Relaxed structures: amorphous Sn51In23Si18Al8 oxide

A learned potential made each cell by melting and quenching, and DFT then relaxed it at 0 K.

A cell of the glass, with its volume free (Al3In9O66Si6Sn18), relaxed in r2SCAN+rVV10:
102
Lattice="10.7933 0 0 0 10.7933 0 0 0 10.7933" pbc="T T T"
O 2.403 10.714 0.041
O 5.205 4.05 0.08
O 9.4 8.61 0.163
O 10.566 4.74 0.295
Sn 9.762 6.659 0.514
O 5.377 8.935 0.489
In 8.637 3.836 0.646
Sn 5.595 2.161 0.724
Si 2.33 1.312 0.864
O 2.657 4.961 1.01
Sn 0.95 3.737 1.502
O 7.619 10.727 1.5
O 3.714 1.808 1.711
O 4.888 6.419 1.688
O 3.12 8.559 1.705
O 0.934 1.479 1.757
O 0.393 6.686 1.838
O 8.46 5.91 1.964
O 0.629 9.683 2.073
Si 3.611 5.493 2.209
O 9.775 3.304 2.293
O 6.622 2.468 2.376
Sn 5.046 8.403 2.4
O 7.17 8.129 2.575
Sn 1.475 7.995 2.734
O 4.323 4.367 3.14
O 2.616 6.337 3.203
Si 7.934 6.809 3.2
O 1.669 3.649 3.361
Sn 7.584 10.071 3.362
Sn 0.368 0.365 3.471
O 5.461 10.01 3.548
O 2.436 0.625 3.752
Sn 3.407 2.562 3.788
Si 9.563 3.225 3.91
Si 6.715 2.324 3.98
O 9.528 9.876 3.951
O 6.915 5.941 4.103
O 9.142 7.204 4.183
O 4.646 7.597 4.173
O 7.966 3.369 4.337
O 10.208 1.849 4.361
O 7.393 0.935 4.565
O 5.255 2.442 4.604
O 0.905 7.718 4.649
O 10.102 4.57 4.651
In 1.226 5.519 4.768
In 4.931 5.663 4.945
O 7.213 9.257 5.373
O 3.042 4.85 5.529
Sn 5.202 9.016 5.513
O 0.716 10.689 5.489
Al 2.458 0.337 5.56
In 8.314 5.363 5.605
Sn 10.016 8.508 5.575
O 2.971 2.023 5.696
O 3.292 9.542 5.758
O 6.253 4.562 6.165
Sn 7.576 0.045 6.623
O 8.754 7.223 6.679
O 5.376 7.348 6.654
O 5.504 0.026 6.822
O 0.458 5.6 6.813
O 9.375 9.955 6.823
In 2.575 3.517 7.046
O 8.794 1.648 7.06
Sn 0.015 0.632 7.346
O 0.598 2.645 7.27
O 0.735 8.568 7.257
Al 2.498 9.105 7.319
O 2.183 0.168 7.466
O 2.922 7.316 7.523
O 8.659 4.71 7.596
Si 5.887 4.3 7.707
O 4.279 4.773 7.925
Al 4.512 6.659 8.018
O 6.326 2.853 8.233
Sn 10.524 4.192 8.221
Sn 1.146 6.86 8.302
Sn 4.285 0.651 8.399
O 6.325 5.686 8.502
Sn 8.21 6.591 8.478
O 3.499 2.424 8.574
O 3.835 9.477 8.63
O 7.44 0.052 8.786
Sn 8.038 1.969 8.907
O 1.655 4.84 8.867
O 10.161 6.489 9.208
O 10.424 0.341 9.269
O 9.574 3.048 9.545
O 7.08 7.868 9.517
O 4.222 6.861 9.782
In 3.335 4.113 9.946
O 1.593 8.166 9.964
O 5.104 0.753 10.226
O 8.06 5.603 10.39
Sn 3.504 8.726 10.47
In 7.409 9.619 10.575
In 0.327 9.804 10.648
In 6.027 6.187 10.682
O 7.458 2.306 10.777
O 1.97 2.675 10.791

A cell of the glass, with its volume free (Al3In7O65Si7Sn18), relaxed in r2SCAN+rVV10:
100
Lattice="10.7071 0 0 0 10.7071 0 0 0 10.7071" pbc="T T T"
O 9.541 0.075 0.084
Sn 5.843 1.179 0.267
Sn 2.268 2.496 0.384
O 5.022 7.313 0.356
O 9.091 8.19 0.702
O 6.821 10.228 0.747
O 0.266 4.396 0.825
O 1.091 8.935 0.815
O 4.161 1.989 0.942
In 9.036 3.601 0.888
Sn 6.286 5.892 1.025
O 3.53 9.583 1.134
Al 10.384 0.753 1.506
O 2.439 6.477 1.486
O 8.107 5.275 1.651
O 1.472 1.067 1.878
In 5.367 8.86 1.885
O 9.085 1.914 2.033
O 6.384 2.457 1.995
O 2.53 3.589 2.134
O 6.882 7.449 2.195
Sn 1.163 5.175 2.386
O 4.964 5.176 2.444
Sn 8.85 7.176 2.516
Sn 4.496 3.193 2.735
O 0.17 7.024 2.693
In 2.047 8.27 2.672
O 10.2 10.228 2.773
O 10.266 4.24 3.247
O 5.878 10.43 3.152
Si 2.098 0.911 3.368
O 4.026 7.913 3.386
O 3.636 1.475 3.525
Sn 7.616 1.738 3.455
O 2.308 10.034 3.88
O 2.202 5.637 4.006
O 8.471 8.681 3.95
Sn 4.365 6.119 4.24
Si 9.469 9.986 4.178
O 8.748 6.173 4.342
Si 9.243 4.624 4.429
O 1.103 1.469 4.514
O 8.002 3.52 4.522
O 8.593 0.551 4.643
O 5.999 1.816 4.699
O 4.737 4.058 4.657
Sn 4.86 0.129 4.757
O 6.203 6.396 4.847
O 10.544 9.578 5.362
Sn 7.228 7.873 5.485
O 10.201 4.59 5.789
Sn 1.471 5.35 5.818
Sn 1.451 0.034 5.867
O 5.976 9.542 5.881
Sn 6.134 3.346 6.001
O 3.378 6.527 5.975
O 3.498 0.552 6.15
O 2.309 3.681 6.279
O 8.314 8.934 6.755
O 1.029 6.813 7.04
O 1.794 9.228 7.131
O 6.806 1.738 7.177
O 7.352 4.382 7.231
In 10.242 8.24 7.192
O 4.779 3.565 7.529
O 6.442 7.281 7.461
O 1.075 1.036 7.554
Sn 2.976 7.667 7.577
In 9.396 4.25 7.696
O 9.009 6.556 7.972
O 4.347 9.083 7.966
Sn 6.323 9.459 7.961
Sn 2.832 3.936 8.144
In 3.402 0.373 8.254
O 9.296 1.981 8.288
Si 7.741 1.54 8.449
O 0.742 4.368 8.366
O 3.527 5.892 8.515
Si 7.572 6.944 8.615
O 7.795 10.67 8.863
In 6.083 4.193 8.97
O 10.363 9.163 9.071
O 5.258 0.33 9.241
Sn 0.014 0.576 9.155
O 3.024 2.264 9.185
O 7.399 8.375 9.438
O 7.115 5.838 9.727
O 2.688 8.021 9.704
O 7.118 2.402 9.815
O 9.46 4.411 9.753
O 2.056 10.631 9.832
Si 0.397 4.918 9.925
O 0.432 6.524 10.022
O 2.222 4.478 10.213
Sn 3.454 6.178 10.529
Al 10.612 8.076 10.512
Al 8.215 9.593 10.504
O 0.374 1.972 10.613
O 4.97 4.632 10.666
Si 2.454 9.316 10.687

A cell of the glass, with its volume free (Al2In8O63Si6Sn18), relaxed in r2SCAN+rVV10:
97
Lattice="10.6498 0 0 0 10.6498 0 0 0 10.6498" pbc="T T T"
O 1.226 4.924 0.012
O 2.385 7.337 0.104
O 6.443 4.918 0.201
Si 5.952 9.756 0.433
Al 6.403 3.158 0.513
O 6.64 0.497 0.867
O 10.406 1.803 0.96
O 10.275 6.724 1.022
O 2.687 2.573 1.103
O 7.958 2.705 1.229
In 9.884 3.78 1.213
Sn 8.592 0.822 1.304
O 7.513 7.085 1.252
O 3.518 5.052 1.539
Sn 1.656 6.09 1.595
In 5.408 6.043 1.716
O 2.803 10.111 1.69
In 1.368 0.867 1.776
O 5.224 3.071 1.779
O 5.502 9.012 1.834
O 9.982 10.037 1.87
Si 3.703 3.449 2.047
Si 8.928 6.687 1.958
O 8.791 5.139 2.422
O 0.896 4.377 2.485
O 1.613 7.466 3
O 7.882 10.25 3.083
O 9.06 7.753 3.172
Si 9.304 9.344 3.193
O 6.116 5.323 3.504
O 3.402 3.377 3.627
Sn 5.885 9.969 3.591
O 9.753 2.424 3.782
O 1.47 1.165 3.916
O 3.866 6.664 3.94
O 4.63 0.933 3.97
Si 2.678 7.731 4.194
Sn 0.74 3.636 4.322
In 8.035 4.469 4.262
O 3.395 9.206 4.255
O 10.199 9.68 4.473
O 6.869 2.761 4.787
O 5.95 8.282 4.773
O 10.006 5.018 4.883
Sn 4.804 2.908 4.985
Sn 3.009 0.294 5.06
Sn 10.337 0.9 5.054
Sn 5.425 6.315 5.162
O 6.55 10.578 5.431
O 1.967 4.72 5.452
O 7.426 6.027 5.605
O 1.918 7.611 5.637
O 3.106 2.119 5.916
O 0.255 2.579 6.145
O 4.956 4.597 6.077
Sn 0.672 5.979 6.197
O 1.402 0.077 6.423
Sn 7.31 1.516 6.426
O 10.089 7.573 6.438
O 9.03 0.636 6.477
Sn 5.749 9.133 6.644
O 4.218 10.401 6.942
O 5.451 2.216 6.98
O 4.733 7.356 7.041
Sn 8.407 6.732 7.167
In 1.036 8.767 7.272
Sn 1.758 1.973 7.385
O 7.484 8.525 7.425
O 9.853 5.259 7.53
O 7.936 3.084 7.561
O 6.761 0.159 8.11
In 5.795 4.093 8.058
O 1.487 6.635 8.091
Sn 9.794 3.341 8.191
O 6.867 5.83 8.218
O 1.235 3.688 8.284
O 10.023 9.537 8.398
Sn 4.92 0.963 8.578
O 0.045 1.497 8.592
O 2.788 8.828 8.632
Sn 3.524 6.88 8.786
Al 8.077 9.617 8.768
O 3.068 1.704 8.884
O 3.933 4.909 8.857
O 8.838 7.236 9.2
Si 10.402 0.121 9.4
In 10.571 6.094 9.535
O 5.684 2.578 9.618
In 2.645 3.626 9.888
O 9.376 4.271 9.908
O 8.877 0.203 9.996
Sn 6.995 6.738 9.983
O 6.989 8.943 10.086
O 4.646 10.189 10.129
O 5.01 7.175 10.296
O 1.05 10.427 10.272
Sn 2.724 9.32 10.587

A cell of the glass, with its volume free (Al3In9O66Si6Sn18), relaxed in r2SCAN+rVV10:
102
Lattice="10.8517 0 0 0 10.8517 0 0 0 10.8517" pbc="T T T"
O 0.568 5.274 0.02
Sn 4.049 10.432 0.088
O 5.987 0.77 0.254
O 1.756 2.853 0.262
Al 3.35 2.332 0.352
O 5.997 5.902 0.36
O 4.807 3.286 0.46
O 8.833 5.866 0.508
Sn 8.693 7.82 0.631
O 3.434 5.306 0.812
O 2.074 7.521 0.8
O 8.131 9.962 0.853
Sn 9.466 0.791 1.113
O 9.741 2.978 1.437
Al 5.215 4.779 1.413
O 5.09 9.428 1.399
O 3.335 0.953 1.488
Sn 0.693 3.84 1.485
O 10.381 8.592 1.593
O 6.852 3.761 1.71
Sn 6.476 10.76 2.072
Sn 2.869 6.51 2.318
O 7.763 7.418 2.324
O 8 1.322 2.389
O 10.635 0.208 2.645
O 1.603 4.999 2.843
Sn 8.324 3.372 3.005
O 4.572 5.333 3.009
O 1.14 2.528 3.166
O 2.029 9.723 3.316
O 5.48 0.987 3.45
Sn 10.826 9.106 3.423
In 3.38 0.948 3.54
O 6.869 9.523 3.619
O 1.033 7.348 3.691
O 3.812 7.698 3.654
Si 7.606 8.068 3.748
O 9.599 4.676 3.856
Al 0.277 1.15 4.074
Si 3.08 8.982 4.313
Sn 1.728 3.892 4.53
O 9.065 8.494 4.454
O 3.556 3.013 4.588
O 6.738 7.117 4.747
O 9.904 2.122 4.8
O 7.464 2.923 4.799
O 4.06 10.113 4.828
In 4.811 6.047 4.947
O 1.819 1.052 5.042
O 10.704 10.356 5.098
O 2.539 5.733 5.197
Si 1.467 6.979 5.223
In 6.049 10.695 5.2
O 8.084 0.452 5.572
Si 8.528 2.018 5.626
O 2.249 8.393 5.676
In 9.651 5.053 5.948
Si 4.298 2.916 6.045
O 0.152 6.724 6.058
O 0.696 3.889 6.22
O 5.192 1.534 6.26
O 5.119 4.279 6.284
O 7.679 5.367 6.422
Sn 8.962 9.655 6.438
O 4.806 7.346 6.641
O 6.845 9.31 6.579
Sn 1.351 10.689 6.59
Sn 6.867 7.25 6.864
O 3.177 2.543 7.218
O 8.675 2.553 7.173
O 8.764 7.819 7.224
O 3.157 10.422 7.371
O 0.016 9.505 7.464
O 0.647 1.381 7.713
In 6.854 4.005 7.711
Sn 4.447 1.036 8.141
Sn 1.366 3.321 8.074
O 10.109 5.416 8.129
In 10.653 7.446 8.091
In 3.611 8.469 8.123
O 8.582 10.677 8.235
O 6.463 6.156 8.56
O 1.831 7.362 8.638
O 5.906 2.371 8.738
Sn 9.756 1.332 8.831
O 2.606 4.608 8.809
O 5.192 10.152 9.002
O 10.576 3.106 9.318
O 7.789 3.964 9.61
O 4.355 7.27 9.685
In 7.191 10.216 9.73
O 3.479 1.28 9.814
Sn 9.593 4.823 9.932
O 9.997 8.17 9.941
Si 5.927 6.841 9.954
O 2.59 9.577 9.968
Sn 2.432 6.109 10.116
O 7.003 8.109 10.166
O 8.332 1.471 10.328
O 10.672 0.269 10.451
Sn 6.662 2.691 10.699
In 0.789 9.125 10.795

A cell of the glass, with its volume free (Al3In7O65Si7Sn18), relaxed in r2SCAN+rVV10:
100
Lattice="10.7672 0 0 0 10.7672 0 0 0 10.7672" pbc="T T T"
O 6.276 1.611 0.13
O 5.087 3.936 0.284
O 8.206 4.551 0.347
Si 2.917 10.145 0.306
O 0.347 4.075 0.548
O 1.364 10.583 0.629
O 6.142 6.672 0.682
Sn 4.414 2.039 0.79
O 9.302 2.234 0.783
O 2.537 5.083 0.813
O 8.363 7.859 0.775
O 2.527 2.28 1.117
Sn 4.406 5.659 1.157
Al 9.635 3.911 1.518
O 9.639 10.512 1.695
Sn 7.701 5.929 1.83
In 5.191 8.782 1.776
O 3.569 10.032 1.796
O 9.797 5.869 1.92
Sn 1.823 3.754 2.195
O 3.959 7.236 2.386
Sn 8.562 9.033 2.398
O 6.719 9.963 2.543
O 5.891 5.256 2.638
In 0.717 10.381 2.624
O 4.814 1.603 2.753
O 8.214 4.079 2.81
O 10.631 8.274 2.755
O 10.755 3.658 2.988
O 1.48 6.114 3.026
Si 10.7 6.67 2.978
O 3.711 4.316 3.059
O 7.736 7.367 3.294
Al 6.236 0.681 3.359
O 7.578 1.661 3.74
O 1.887 2.318 3.848
Si 5.105 4.587 3.893
Si 7.804 3.205 4.115
Sn 3.012 6.915 4.12
O 2.083 10.313 4.097
O 10.285 1.011 4.168
Sn 3.395 1.134 4.446
O 8.893 9.537 4.408
O 10.042 6.329 4.51
O 6.26 3.683 4.63
O 5.25 0.204 4.762
Sn 0.118 2.86 4.826
O 4.566 5.823 4.883
O 3.621 8.466 5.21
Si 9.635 10.744 5.235
O 8.953 3.39 5.265
In 8.275 7.64 5.349
O 1.271 4.716 5.405
O 1.397 7.344 5.385
O 3.847 2.742 5.619
Si 0.402 6.058 5.688
O 6.257 8.212 5.793
Sn 1.863 9.378 5.972
O 0.115 10.243 6.155
O 7.539 5.906 6.289
O 3.228 0.033 6.403
O 8.595 0.552 6.352
Sn 5.009 9.719 6.359
O 0.721 2.615 6.735
Sn 5.423 6.575 6.733
In 5.409 2.438 6.946
In 2.7 3.992 6.995
O 5.353 4.568 7.041
O 9.301 8.409 7.015
O 10.447 6.014 7.124
O 3.315 6.063 7.307
O 5.8 0.494 7.495
O 4.597 8.301 7.803
O 1.549 8.509 7.779
Sn 8.315 5.151 7.954
Sn 8.829 10.202 7.963
Si 0.209 2.88 8.284
O 4.002 3.004 8.51
O 9.49 3.592 8.499
Sn 10.537 7.66 8.487
O 7.192 9.191 8.508
O 6.958 3.579 8.694
O 6.42 6.241 8.662
O 1.358 3.994 8.752
Sn 2.982 7.474 8.803
O 0.221 1.469 8.996
Sn 5.128 4.573 9.091
O 8.896 6.642 9.198
O 8.229 0.807 9.381
O 10.052 9.447 9.371
In 6.01 0.006 9.527
O 1.168 6.632 9.573
O 4.046 6.102 9.879
Sn 7.169 7.723 9.911
Sn 7.912 2.686 10.242
Al 1.328 4.994 10.249
O 3.899 0.484 10.291
O 2.995 8.738 10.318
In 10.247 0.504 10.611
O 5.873 9.094 10.66

A cell of the glass, with its volume free (Al3In9O66Si6Sn18), relaxed in r2SCAN+rVV10:
102
Lattice="10.8267 0 0 0 10.8267 0 0 0 10.8267" pbc="T T T"
O 6.099 10.212 0.248
O 5.966 4.178 0.256
Sn 4.117 3.534 0.542
Sn 3.26 8.451 0.467
Sn 7.684 3.193 0.609
O 9.89 0.484 0.745
O 9.559 6.885 0.676
Si 7.951 7.349 0.821
O 3.613 5.336 1.321
O 3.259 10.348 1.27
O 0.517 5.36 1.417
O 7.517 6.001 1.696
O 9.148 3.779 1.831
O 4.86 8.069 1.765
Al 9.457 5.518 1.883
O 7.873 8.565 1.949
O 4.015 2.265 2.049
O 2.043 7.632 2.047
Si 10.667 0.593 2.158
O 0.877 1.896 2.215
O 7.029 2.091 2.188
In 5.978 9.799 2.206
O 0.799 10.123 2.361
In 5.461 6.194 2.534
Sn 2.118 5.664 2.646
In 0.32 8.204 3.113
O 9.624 0.768 3.348
O 9.598 6.554 3.323
In 2.731 10.342 3.339
O 5.363 4.267 3.446
Sn 5.403 2.226 3.47
O 4.832 0.256 3.618
Si 1.373 2.507 3.634
In 8.716 2.543 3.576
O 2.269 3.869 3.602
Sn 8.063 8.081 3.941
O 3.616 6.231 3.959
O 9.694 9.139 4.238
O 6.876 9.72 4.173
O 6.418 7.021 4.32
O 2.091 1.256 4.434
O 0.995 6.421 4.398
O 0.055 2.918 4.52
O 3.808 8.834 4.461
O 8.714 4.41 4.708
O 6.992 2.188 4.822
O 1.333 9.087 4.863
Al 9.841 5.867 5.036
Sn 4.138 4.587 5.067
O 4.172 2.638 5.376
Sn 2.564 7.473 5.386
Sn 5.276 9.858 5.374
O 8.687 7.098 5.648
Sn 10.529 10.06 5.854
O 5.869 4.993 5.995
Sn 7.398 3.68 6.096
O 8.896 0.202 6.243
Al 10.814 3.443 6.176
Sn 2.796 1.427 6.466
O 10.594 5.174 6.518
O 3.176 5.675 6.451
Sn 6.836 6.841 6.5
O 4.231 0.102 6.591
O 5.674 8.484 6.759
O 1.274 0.093 6.864
O 1.573 3.134 6.872
O 9.332 3.012 7.082
O 2.774 7.966 7.331
O 7.848 5.264 7.406
O 10.633 8.748 7.441
O 6.694 2.749 7.721
In 8.148 1.166 7.906
O 7.958 8.21 7.911
O 5.681 6.377 8.177
Sn 9.512 4.748 8.333
Sn 3.66 6.372 8.368
In 1.759 9.431 8.392
O 2.823 1.701 8.495
Si 9.447 8.274 8.496
O 6.461 10.758 8.66
Sn 2.024 3.553 8.887
In 6.24 4.463 8.931
O 9.971 6.733 8.921
O 9.861 1.052 8.969
In 6.017 8.663 9.026
O 4.051 4.304 9.149
O 1.942 5.633 9.066
O 3.53 9.842 9.544
O 0.121 4.165 9.577
O 9.641 9.323 9.759
O 8.22 4.357 9.856
O 4.332 7.454 9.927
O 1.094 10.731 10.023
Si 10.282 0.004 10.067
Si 6.173 0.667 10.105
O 7.469 1.639 10.234
O 1.516 8.014 10.231
O 4.844 1.605 10.335
O 7.171 7.582 10.331
Sn 2.967 0.752 10.382
Sn 0.525 6.29 10.389
O 2.347 2.733 10.771
